Relaxed crystal structures

Al2SbAs (I-42d), relaxed in r2SCAN+rVV10:
{"group": "I-42d", "cell": {"a": 5.916, "c": 11.777}, "sites": [["As", "4a", 0, 0, 0], ["Sb", "4b", 0, 0, 0.5], ["Al", "8d", 0.2237, 0.25, 0.125]]}

Li2Mg2SbAs (I-42d), relaxed in r2SCAN+rVV10:
{"group": "I-42d", "cell": {"a": 6.394, "c": 12.71}, "sites": [["As", "4a", 0, 0, 0], ["Sb", "4b", 0, 0, 0.5], ["Mg", "8d", 0.2301, 0.25, 0.125], ["Li", "8d", 0.7601, 0.25, 0.125]]}

Al2SbAs (P-4m2), relaxed in r2SCAN+rVV10:
{"group": "P-4m2", "cell": {"a": 4.182, "c": 11.804}, "sites": [["Al", "1a", 0, 0, 0], ["Sb", "2g", 0, 0.5, 0.1349], ["Al", "2f", 0.5, 0.5, 0.27], ["As", "2g", 0, 0.5, 0.6146], ["Al", "1d", 0, 0, 0.5]]}

GaAl3Sb2As2 (P-4m2), relaxed in r2SCAN+rVV10:
{"group": "P-4m2", "cell": {"a": 4.177, "c": 11.756}, "sites": [["Ga", "1a", 0, 0, 0], ["Sb", "2g", 0, 0.5, 0.1332], ["Al", "2f", 0.5, 0.5, 0.2688], ["As", "2g", 0, 0.5, 0.6152], ["Al", "1d", 0, 0, 0.5]]}

Ga2Al4Sb3As3 (P-4m2), relaxed in r2SCAN+rVV10:
{"group": "P-4m2", "cell": {"a": 4.175, "c": 17.605}, "sites": [["Sb", "1a", 0, 0, 0], ["Ga", "2g", 0, 0.5, 0.089], ["Sb", "2f", 0.5, 0.5, 0.178], ["Al", "2g", 0, 0.5, 0.7314], ["As", "2e", 0, 0, 0.3461], ["Al", "2g", 0, 0.5, 0.4231], ["As", "1c", 0.5, 0.5, 0.5]]}

GaAl5Sb2As4 (P-4m2), relaxed in r2SCAN+rVV10:
{"group": "P-4m2", "cell": {"a": 4.121, "c": 17.408}, "sites": [["Ga", "1a", 0, 0, 0], ["Sb", "2g", 0, 0.5, 0.0909], ["Al", "2f", 0.5, 0.5, 0.1836], ["As", "2g", 0, 0.5, 0.737], ["Al", "2e", 0, 0, 0.3421], ["As", "2g", 0, 0.5, 0.421], ["Al", "1c", 0.5, 0.5, 0.5]]}

Ga2Al2Sb3As (P-4m2), relaxed in r2SCAN+rVV10:
{"group": "P-4m2", "cell": {"a": 4.253, "c": 11.99}, "sites": [["Sb", "1a", 0, 0, 0], ["Ga", "2g", 0, 0.5, 0.1287], ["Sb", "2f", 0.5, 0.5, 0.2576], ["Al", "2g", 0, 0.5, 0.6118], ["As", "1d", 0, 0, 0.5]]}

GaAl5Sb4As2 (P-4m2), relaxed in r2SCAN+rVV10:
{"group": "P-4m2", "cell": {"a": 4.236, "c": 17.909}, "sites": [["Ga", "1a", 0, 0, 0], ["Sb", "2g", 0, 0.5, 0.0867], ["Al", "2f", 0.5, 0.5, 0.1747], ["Sb", "2g", 0, 0.5, 0.7373], ["Al", "2e", 0, 0, 0.3507], ["As", "2g", 0, 0.5, 0.4257], ["Al", "1c", 0.5, 0.5, 0.5]]}

GaAl3Sb2As2 (C2), relaxed in r2SCAN+rVV10:
{"group": "C2", "cell": {"a": 13.166, "b": 5.904, "c": 5.908, "beta": 116.62}, "sites": [["Ga", "2a", 0, 0, 0], ["Al", "2b", 0, 0.5498, 0.5], ["Al", "4c", 0.2499, 0.5233, 0.2769], ["Sb", "4c", 0.1252, 0.273, 0.8758], ["As", "4c", 0.1248, 0.774, 0.3745]]}

GaAl3Sb2As2 (P-4m2), relaxed in r2SCAN+rVV10:
{"group": "P-4m2", "cell": {"a": 4.177, "c": 23.51}, "sites": [["Al", "1a", 0, 0, 0], ["Sb", "2g", 0, 0.5, 0.0679], ["Ga", "2f", 0.5, 0.5, 0.1347], ["Sb", "2g", 0, 0.5, 0.7987], ["Al", "2e", 0, 0, 0.2692], ["As", "2g", 0, 0.5, 0.3272], ["Al", "2f", 0.5, 0.5, 0.3849], ["As", "2g", 0, 0.5, 0.5576], ["Al", "1d", 0, 0, 0.5]]}
